Relaxed structures from a DFT study of Cu substituting for Ru at the coincidence interface of RuAl(110) with Si-terminated 3C-SiC(111)

They can include metastable forms and reference structures, such as a clean host or a free molecule. Learned potentials proposed many of the starting structures, and made any amorphous part.

A slab (Al78C80CuRu77Si80, net moment 12 μB), relaxed in r2SCAN with the first 66 atoms held:
316
Lattice="-8.9482 8.4365 0 -5.9655 -12.6547 0 0 0 33.66" pbc="T T F"
Si -3.815 -3.89 14.043
Si -0.074 -0.059 14.044
Si -10.504 2.497 14.022
Si -5.266 -9.76 14.102
Si -7.515 -7.658 14.121
Si -4.512 -6.818 14.068
Si -9.772 -5.571 14.098
Si -6.78 -4.674 14.054
Si -11.979 -3.455 14.092
Si -9.026 -2.583 14.074
Si -6.049 -1.75 14.074
Si -3.044 -0.958 14.117
Si -11.249 -0.465 14.066
Si -8.294 0.38 14.081
Si -5.274 1.254 14.079
Si -2.323 2.077 14.072
Si -7.533 3.328 14.097
Si -4.564 4.195 14.066
Si -9.776 5.386 14.07
Si -6.815 6.277 14.053
C -4.012 -8.504 14.644
C -8.513 -4.281 14.636
C -10.742 -2.168 14.622
C -6.299 4.602 14.642
C -7.003 -9.369 14.675
C -9.242 -7.257 14.709
C -3.278 -5.556 14.661
C -11.516 -5.171 14.701
C -5.529 -3.414 14.696
C -2.553 -2.675 14.686
C -7.768 -1.312 14.749
C -4.812 -0.457 14.726
C -10.011 0.809 14.672
C -7.011 1.589 14.706
C -4.04 2.533 14.726
C -9.258 3.713 14.658
C -8.579 6.693 14.696
C -6.235 -6.356 14.803
C -13.73 -3.068 14.751
C -1.851 0.372 14.762
Ru -6.372 -0.106 16.366
Ru -6.388 -4.475 16.504
Ru -9.369 -4.341 16.546
Ru -3.488 -0.151 16.487
Ru -0.463 -0.214 16.475
Ru -9.481 -8.559 16.567
Ru -6.478 -8.618 16.611
Ru -12.351 -4.352 16.628
Ru -3.326 -4.41 16.563
Ru -9.439 -0.077 16.608
Al -11.008 1.851 16.601
Al -7.975 -6.51 16.725
Al -10.937 -6.439 16.668
Al -4.968 -2.362 16.663
Al -13.923 -2.303 16.742
Al -2.024 -2.256 16.685
Al -10.909 -2.214 16.676
Al -7.884 -2.237 16.699
Ru -12.575 -0.149 16.739
Al -7.847 1.945 16.654
Al -4.851 2.02 16.721
Ru -6.439 4.141 16.685
Al -7.944 6.161 16.658
Al -7.885 -10.7 16.758
Al -4.991 -6.472 16.762
Ru -9.382 3.953 16.754
Cu -11.016 -6.768 4.794
Si -5.328 -9.726 6.528
Si -4.592 -6.775 6.525
Si -9.848 -5.558 6.508
Si -6.821 -4.67 6.523
Si -3.834 -3.814 6.51
Si -9.06 -2.559 6.519
Si -6.069 -1.706 6.518
Si -3.089 -0.862 6.52
Si -11.293 -0.45 6.529
Si -0.099 -0.022 6.513
Si -8.307 0.397 6.522
Si -5.324 1.251 6.519
Si -2.341 2.093 6.517
Si -10.543 2.507 6.517
Si -4.594 4.262 6.507
Si -9.796 5.458 6.513
Si -6.746 6.291 6.506
Si -7.587 -7.608 6.558
Si -12.034 -3.411 6.558
Si -7.551 3.36 6.553
C -7.059 -9.305 7.132
C -4.077 -8.467 7.129
C -6.319 -6.359 7.139
C -3.333 -5.514 7.112
C -8.571 -4.271 7.091
C -5.569 -3.404 7.122
C -13.772 -2.981 7.133
C -2.581 -2.557 7.122
C -10.787 -2.141 7.135
C -7.804 -1.3 7.126
C -4.82 -0.444 7.128
C -1.836 0.395 7.125
C -10.041 0.812 7.123
C -7.057 1.655 7.129
C -4.08 2.532 7.094
C -9.296 3.765 7.126
C -8.521 6.711 7.083
C -9.29 -7.202 7.217
C -11.536 -5.078 7.205
C -6.32 4.602 7.195
Si -7.054 -9.312 9.039
Si -4.071 -8.476 9.033
Si -6.311 -6.365 9.042
Si -3.326 -5.522 9.017
Si -8.552 -4.263 9.022
Si -5.56 -3.41 9.024
Si -13.767 -2.986 9.037
Si -2.58 -2.566 9.023
Si -10.779 -2.146 9.04
Si -7.796 -1.301 9.03
Si -4.815 -0.452 9.031
Si -1.832 0.39 9.029
Si -10.034 0.807 9.028
Si -7.049 1.653 9.034
Si -4.068 2.51 9.025
Si -9.291 3.759 9.028
Si -8.537 6.708 9.014
Si -9.291 -7.205 9.078
Si -11.531 -5.091 9.072
Si -6.31 4.604 9.065
C -5.057 -5.104 9.641
C -2.079 -4.261 9.638
C -7.295 -2.999 9.641
C -1.329 -1.307 9.644
C -9.526 -0.885 9.645
C -11.771 1.223 9.639
C -8.784 2.065 9.646
C -6.552 -11.006 9.655
C -8.78 -8.901 9.677
C -5.802 -8.059 9.664
C -11.03 -6.785 9.686
C -8.04 -5.943 9.676
C -13.274 -4.679 9.66
C -10.272 -3.835 9.675
C -4.313 -2.146 9.651
C -12.514 -1.733 9.654
C -6.545 -0.04 9.657
C -3.565 0.808 9.65
C -5.799 2.908 9.659
C -8.048 5.017 9.66
Si -5.049 -5.112 11.534
Si -13.267 -4.683 11.55
Si -2.075 -4.268 11.533
Si -7.288 -2.998 11.544
Si -4.31 -2.156 11.548
Si -1.331 -1.319 11.55
Si -9.524 -0.886 11.543
Si -11.763 1.211 11.535
Si -8.775 2.057 11.543
Si -6.545 -11.004 11.551
Si -8.779 -8.895 11.572
Si -5.791 -8.068 11.566
Si -11.03 -6.792 11.567
Si -8.032 -5.952 11.569
Si -10.269 -3.841 11.573
Si -12.502 -1.737 11.555
Si -6.543 -0.036 11.558
Si -3.561 0.803 11.557
Si -5.794 2.914 11.552
Si -8.046 5.006 11.554
C -3.81 -3.849 12.148
C -10.515 2.472 12.138
C -5.284 -9.77 12.182
C -7.514 -7.635 12.202
C -4.548 -6.798 12.168
C -9.772 -5.541 12.194
C -6.775 -4.694 12.165
C -12.014 -3.437 12.179
C -9.006 -2.575 12.173
C -6.04 -1.732 12.176
C -3.067 -0.897 12.196
C -11.252 -0.473 12.15
C -0.095 -0.045 12.167
C -8.275 0.367 12.172
C -5.286 1.226 12.182
C -2.312 2.057 12.182
C -7.527 3.308 12.175
C -4.549 4.176 12.167
C -9.778 5.425 12.164
C -6.812 6.28 12.166
Ru -6.447 -10.723 18.744
Al -7.959 -8.584 18.705
Ru -12.399 -6.478 18.739
Ru -3.458 -6.511 18.738
Ru -9.442 -6.444 18.729
Al -13.894 -4.378 18.744
Al -7.914 -4.36 18.678
Al -4.935 -4.379 18.676
Ru -9.408 -2.263 18.697
Ru -6.423 -2.257 18.672
Ru -12.409 -2.236 18.724
Ru -3.475 -2.238 18.696
Al -10.871 -0.157 18.747
Al -4.965 -0.154 18.697
Al -1.941 -0.174 18.729
Al -7.912 -0.148 18.704
Ru -3.438 1.926 18.743
Ru -9.437 1.999 18.667
Ru -6.419 1.953 18.694
Ru -9.421 6.147 18.677
Al -5.02 -8.596 18.827
Ru -6.462 -6.478 18.765
Al -10.941 -4.347 18.761
Al -10.987 4.076 18.791
Al -7.885 4.072 18.833
Al -4.901 4.069 18.75
Ru -9.411 -8.588 20.843
Al -7.949 -6.468 20.848
Ru -9.417 -4.358 20.836
Ru -6.438 -4.361 20.809
Ru -3.486 -4.37 20.839
Al -13.896 -2.261 20.849
Al -10.908 -2.255 20.832
Al -7.922 -2.253 20.815
Al -4.96 -2.252 20.821
Al -1.971 -2.267 20.815
Ru -3.459 -0.16 20.832
Ru -0.47 -0.167 20.837
Ru -9.41 -0.14 20.823
Ru -6.441 -0.145 20.817
Al -10.908 1.961 20.832
Al -7.933 1.965 20.817
Al -4.949 1.954 20.842
Al -7.921 6.165 20.841
Al -7.929 -10.716 20.857
Ru -6.474 -8.595 20.867
Al -10.921 -6.474 20.856
Al -4.95 -6.489 20.852
Ru -12.411 -4.371 20.854
Ru -12.399 -0.152 20.86
Ru -9.431 4.067 20.851
Ru -6.417 4.062 20.861
Al -4.953 -8.591 22.948
Al -7.924 -4.367 22.937
Al -4.962 -4.372 22.943
Ru -9.419 -2.257 22.947
Ru -6.441 -2.257 22.948
Ru -3.465 -2.264 22.94
Al -10.904 -0.15 22.942
Al -4.952 -0.15 22.935
Al -1.971 -0.153 22.941
Al -7.93 -0.148 22.936
Al -10.924 4.063 22.941
Ru -9.431 6.171 22.94
Ru -6.436 -10.703 22.959
Al -7.939 -8.593 22.969
Ru -12.406 -6.478 22.992
Ru -9.421 -6.475 22.953
Ru -6.442 -6.48 22.953
Ru -3.457 -6.48 22.958
Al -13.894 -4.378 22.962
Al -10.913 -4.372 22.956
Ru -12.401 -2.259 22.956
Ru -9.42 1.959 22.951
Ru -6.443 1.954 22.951
Ru -3.463 1.956 22.954
Al -7.924 4.071 22.954
Al -4.948 4.072 22.966
Ru -9.424 -8.582 25.048
Ru -6.44 -8.589 25.049
Al -7.927 -6.476 25.049
Ru -9.414 -4.369 25.038
Ru -6.436 -4.367 25.039
Ru -3.463 -4.372 25.035
Al -1.975 -2.263 25.036
Ru -12.409 -0.153 25.035
Ru -9.421 -0.152 25.042
Ru -3.461 -0.153 25.038
Ru -0.481 -0.158 25.037
Ru -6.436 -0.15 25.031
Ru -9.429 4.068 25.037
Al -7.934 -10.696 25.056
Al -10.895 -6.475 25.059
Al -4.955 -6.48 25.061
Ru -12.403 -4.375 25.102
Al -13.909 -2.259 25.062
Al -10.899 -2.255 25.063
Al -7.926 -2.257 25.059
Al -4.947 -2.261 25.055
Al -10.916 1.955 25.06
Al -7.94 1.953 25.061
Al -4.94 1.956 25.058
Ru -6.444 4.076 25.104
Al -7.955 6.176 25.051
Al -7.929 -8.598 27.13
Al -4.951 -8.592 27.128
Ru -9.388 -6.469 27.133
Al -4.947 -4.37 27.121
Al -13.962 -4.335 27.112
Al -10.843 -4.313 27.115
Al -7.916 -4.334 27.124
Ru -12.414 -2.284 27.145
Ru -3.446 -2.262 27.147
Al -10.935 -0.166 27.128
Al -7.907 -0.141 27.127
Al -4.946 -0.148 27.122
Al -1.973 -0.137 27.12
Ru -6.433 1.977 27.144
Al -10.93 4.03 27.117
Al -8.004 4.01 27.113
Al -4.891 4.035 27.118
Ru -9.465 6.169 27.123
Ru -6.454 -10.684 27.163
Ru -6.451 -6.474 27.156
Ru -3.473 -6.49 27.153
Ru -6.421 -2.252 27.155
Ru -9.399 -2.229 27.162
Ru -9.443 1.925 27.157
Ru -3.447 1.948 27.162

A slab (Al78C80CuRu77Si80, net moment 20.2 μB), relaxed in r2SCAN with the first 66 atoms held:
316
Lattice="-8.9482 8.4365 0 -5.9655 -12.6547 0 0 0 33.66" pbc="T T F"
Si -3.815 -3.89 14.043
Si -0.074 -0.059 14.044
Si -10.504 2.497 14.022
Si -5.266 -9.76 14.102
Si -7.515 -7.658 14.121
Si -4.512 -6.818 14.068
Si -9.772 -5.571 14.098
Si -6.78 -4.674 14.054
Si -11.979 -3.455 14.092
Si -9.026 -2.583 14.074
Si -6.049 -1.75 14.074
Si -3.044 -0.958 14.117
Si -11.249 -0.465 14.066
Si -8.294 0.38 14.081
Si -5.274 1.254 14.079
Si -2.323 2.077 14.072
Si -7.533 3.328 14.097
Si -4.564 4.195 14.066
Si -9.776 5.386 14.07
Si -6.815 6.277 14.053
C -4.012 -8.504 14.644
C -8.513 -4.281 14.636
C -10.742 -2.168 14.622
C -6.299 4.602 14.642
C -7.003 -9.369 14.675
C -9.242 -7.257 14.709
C -3.278 -5.556 14.661
C -11.516 -5.171 14.701
C -5.529 -3.414 14.696
C -2.553 -2.675 14.686
C -7.768 -1.312 14.749
C -4.812 -0.457 14.726
C -10.011 0.809 14.672
C -7.011 1.589 14.706
C -4.04 2.533 14.726
C -9.258 3.713 14.658
C -8.579 6.693 14.696
C -6.235 -6.356 14.803
C -13.73 -3.068 14.751
C -1.851 0.372 14.762
Ru -6.372 -0.106 16.366
Ru -6.388 -4.475 16.504
Ru -9.369 -4.341 16.546
Ru -3.488 -0.151 16.487
Ru -0.463 -0.214 16.475
Ru -9.481 -8.559 16.567
Ru -6.478 -8.618 16.611
Ru -12.351 -4.352 16.628
Ru -3.326 -4.41 16.563
Ru -9.439 -0.077 16.608
Al -11.008 1.851 16.601
Al -7.975 -6.51 16.725
Al -10.937 -6.439 16.668
Al -4.968 -2.362 16.663
Al -13.923 -2.303 16.742
Al -2.024 -2.256 16.685
Al -10.909 -2.214 16.676
Al -7.884 -2.237 16.699
Ru -12.575 -0.149 16.739
Al -7.847 1.945 16.654
Al -4.851 2.02 16.721
Ru -6.439 4.141 16.685
Al -7.944 6.161 16.658
Al -7.885 -10.7 16.758
Al -4.991 -6.472 16.762
Ru -9.382 3.953 16.754
Si -5.339 -9.698 6.505
Si -7.563 -7.614 6.516
Si -4.584 -6.766 6.507
Si -9.772 -5.515 6.517
Si -6.808 -4.664 6.516
Si -3.834 -3.817 6.505
Si -9.021 -2.558 6.513
Si -6.063 -1.708 6.511
Si -3.092 -0.867 6.513
Si -11.297 -0.417 6.505
Si -0.132 -0.043 6.511
Si -8.303 0.399 6.507
Si -5.321 1.244 6.514
Si -2.345 2.087 6.516
Si -10.546 2.509 6.502
Si -7.563 3.347 6.508
Si -4.578 4.192 6.517
Si -9.808 5.454 6.508
Si -6.838 6.282 6.512
Si -12.039 -3.396 6.849
C -7.061 -9.309 7.135
C -4.078 -8.465 7.126
C -9.296 -7.202 7.139
C -6.314 -6.358 7.133
C -3.33 -5.513 7.117
C -11.532 -5.1 7.099
C -8.545 -4.248 7.138
C -5.564 -3.402 7.128
C -13.78 -2.98 7.09
C -2.586 -2.559 7.127
C -10.779 -2.133 7.092
C -7.797 -1.292 7.132
C -4.819 -0.448 7.133
C -1.842 0.394 7.137
C -10.039 0.814 7.122
C -7.056 1.657 7.125
C -4.073 2.503 7.138
C -9.296 3.764 7.121
C -6.312 4.609 7.13
C -8.556 6.716 7.133
Si -7.054 -9.308 9.035
Si -4.073 -8.467 9.031
Si -9.286 -7.206 9.04
Si -6.306 -6.364 9.035
Si -3.326 -5.519 9.017
Si -8.535 -4.254 9.042
Si -5.557 -3.409 9.028
Si -2.583 -2.568 9.027
Si -7.787 -1.298 9.031
Si -4.814 -0.454 9.033
Si -1.84 0.385 9.037
Si -10.036 0.813 9.023
Si -7.051 1.653 9.026
Si -4.067 2.498 9.039
Si -9.293 3.756 9.022
Si -6.313 4.6 9.03
Si -8.556 6.705 9.037
Si -11.527 -5.102 9.064
Si -13.775 -2.983 9.058
Si -10.773 -2.138 9.061
C -6.554 -11.006 9.648
C -11.027 -6.79 9.648
C -5.057 -5.105 9.64
C -13.269 -4.681 9.646
C -2.077 -4.261 9.637
C -12.514 -1.73 9.645
C -9.524 -0.883 9.638
C -11.771 1.224 9.636
C -8.784 2.065 9.641
C -5.802 2.912 9.648
C -8.044 5.014 9.648
C -8.781 -8.896 9.663
C -5.802 -8.059 9.659
C -8.041 -5.947 9.661
C -10.274 -3.838 9.659
C -7.288 -2.992 9.653
C -4.312 -2.146 9.653
C -1.337 -1.307 9.658
C -6.544 -0.036 9.657
C -3.565 0.803 9.663
Si -5.049 -5.112 11.534
Si -2.075 -4.268 11.533
Si -9.524 -0.886 11.546
Si -11.764 1.212 11.536
Si -8.776 2.057 11.541
Si -5.797 2.916 11.547
Si -6.544 -11.003 11.556
Si -8.778 -8.89 11.566
Si -5.79 -8.066 11.566
Si -11.028 -6.793 11.555
Si -8.032 -5.955 11.563
Si -13.264 -4.684 11.552
Si -10.27 -3.843 11.575
Si -7.284 -2.996 11.551
Si -4.31 -2.155 11.552
Si -12.502 -1.735 11.56
Si -1.335 -1.32 11.558
Si -6.542 -0.034 11.559
Si -3.561 0.801 11.564
Si -8.044 5.002 11.55
C -3.81 -3.849 12.146
C -11.251 -0.473 12.144
C -10.515 2.471 12.134
C -5.283 -9.77 12.176
C -7.514 -7.635 12.196
C -4.548 -6.798 12.164
C -9.773 -5.544 12.182
C -6.776 -4.696 12.16
C -12.014 -3.437 12.172
C -9.008 -2.576 12.165
C -6.039 -1.73 12.176
C -3.068 -0.897 12.2
C -0.092 -0.046 12.161
C -8.276 0.367 12.166
C -5.286 1.23 12.178
C -2.311 2.06 12.175
C -7.527 3.307 12.17
C -4.55 4.178 12.154
C -9.775 5.424 12.16
C -6.808 6.278 12.154
Ru -6.447 -10.723 18.744
Al -7.958 -8.584 18.704
Ru -12.399 -6.478 18.74
Ru -3.459 -6.51 18.741
Ru -9.442 -6.445 18.729
Al -13.895 -4.377 18.742
Al -7.914 -4.359 18.678
Al -4.936 -4.38 18.678
Ru -9.408 -2.26 18.697
Ru -6.422 -2.257 18.672
Ru -12.409 -2.235 18.724
Ru -3.476 -2.239 18.697
Al -10.872 -0.157 18.747
Al -4.964 -0.154 18.697
Al -1.943 -0.174 18.727
Al -7.912 -0.147 18.705
Ru -3.438 1.927 18.742
Ru -9.438 1.998 18.668
Ru -6.419 1.953 18.694
Al -4.901 4.068 18.749
Ru -9.421 6.147 18.678
Al -5.021 -8.595 18.827
Ru -6.462 -6.478 18.765
Al -10.941 -4.346 18.76
Al -10.988 4.076 18.792
Al -7.885 4.071 18.831
Ru -9.41 -8.588 20.84
Al -7.944 -6.467 20.846
Ru -9.416 -4.358 20.834
Ru -6.437 -4.359 20.813
Ru -3.488 -4.371 20.842
Al -13.898 -2.261 20.847
Al -10.909 -2.253 20.831
Al -7.922 -2.252 20.817
Al -4.955 -2.253 20.828
Al -1.976 -2.268 20.814
Ru -3.458 -0.161 20.832
Ru -0.471 -0.168 20.834
Ru -9.411 -0.14 20.824
Ru -6.439 -0.148 20.818
Al -10.908 1.961 20.834
Al -7.934 1.963 20.815
Al -4.948 1.953 20.84
Ru -9.432 4.066 20.85
Al -7.924 6.165 20.84
Al -7.929 -10.716 20.857
Ru -6.475 -8.595 20.868
Al -10.919 -6.474 20.854
Al -4.956 -6.488 20.858
Ru -12.411 -4.37 20.851
Ru -12.401 -0.148 20.86
Ru -6.417 4.06 20.857
Ru -9.411 -6.475 22.948
Al -7.926 -4.362 22.939
Ru -9.421 -2.255 22.947
Al -7.929 -0.15 22.935
Al -4.948 -0.154 22.938
Al -1.969 -0.152 22.942
Al -10.906 -0.149 22.941
Ru -6.441 1.952 22.95
Al -10.922 4.058 22.944
Al -7.925 4.068 22.948
Ru -9.443 6.17 22.935
Ru -6.436 -10.701 22.959
Al -7.941 -8.594 22.97
Al -4.957 -8.587 22.951
Ru -12.406 -6.478 22.979
Ru -6.449 -6.478 22.969
Ru -3.46 -6.48 22.962
Al -13.899 -4.377 22.955
Al -10.912 -4.369 22.95
Al -4.962 -4.372 22.951
Ru -12.404 -2.257 22.954
Ru -6.439 -2.258 22.952
Ru -3.458 -2.266 22.956
Ru -9.418 1.956 22.951
Ru -3.464 1.953 22.954
Al -4.943 4.07 22.959
Al -10.87 -6.477 25.016
Ru -9.423 -4.359 25.038
Ru -6.444 -4.369 25.044
Ru -3.456 -4.371 25.039
Ru -12.409 -0.151 25.038
Ru -9.422 -0.153 25.038
Ru -6.438 -0.153 25.034
Ru -3.457 -0.156 25.04
Ru -0.477 -0.146 25.039
Ru -9.421 4.056 25.037
Al -7.98 6.175 25.009
Al -7.935 -10.698 25.053
Ru -9.429 -8.596 25.05
Ru -6.444 -8.587 25.052
Al -7.947 -6.477 25.082
Al -4.958 -6.477 25.074
Ru -12.407 -4.38 25.084
Al -13.903 -2.258 25.064
Al -10.912 -2.258 25.061
Al -7.93 -2.259 25.059
Al -4.946 -2.265 25.068
Al -1.956 -2.264 25.072
Al -10.914 1.956 25.061
Al -7.929 1.954 25.06
Al -4.946 1.952 25.059
Ru -6.441 4.079 25.085
Al -7.95 -8.565 27.134
Al -4.958 -8.571 27.132
Cu -12.409 -6.477 27.065
Al -7.947 -4.37 27.13
Al -4.948 -4.371 27.124
Al -13.93 -4.33 27.131
Al -10.893 -4.328 27.13
Al -7.925 -0.158 27.124
Al -4.94 -0.168 27.126
Al -1.952 -0.171 27.125
Al -10.918 -0.149 27.125
Al -7.956 4.026 27.128
Al -4.922 4.03 27.136
Al -10.901 4.068 27.123
Ru -9.357 6.172 27.148
Ru -6.46 -10.679 27.155
Ru -9.495 -6.473 27.156
Ru -6.456 -6.468 27.169
Ru -3.455 -6.476 27.152
Ru -6.441 -2.266 27.153
Ru -3.443 -2.27 27.161
Ru -12.415 -2.245 27.153
Ru -9.419 -2.248 27.157
Ru -9.425 1.944 27.153
Ru -6.433 1.939 27.152
Ru -3.441 1.941 27.155
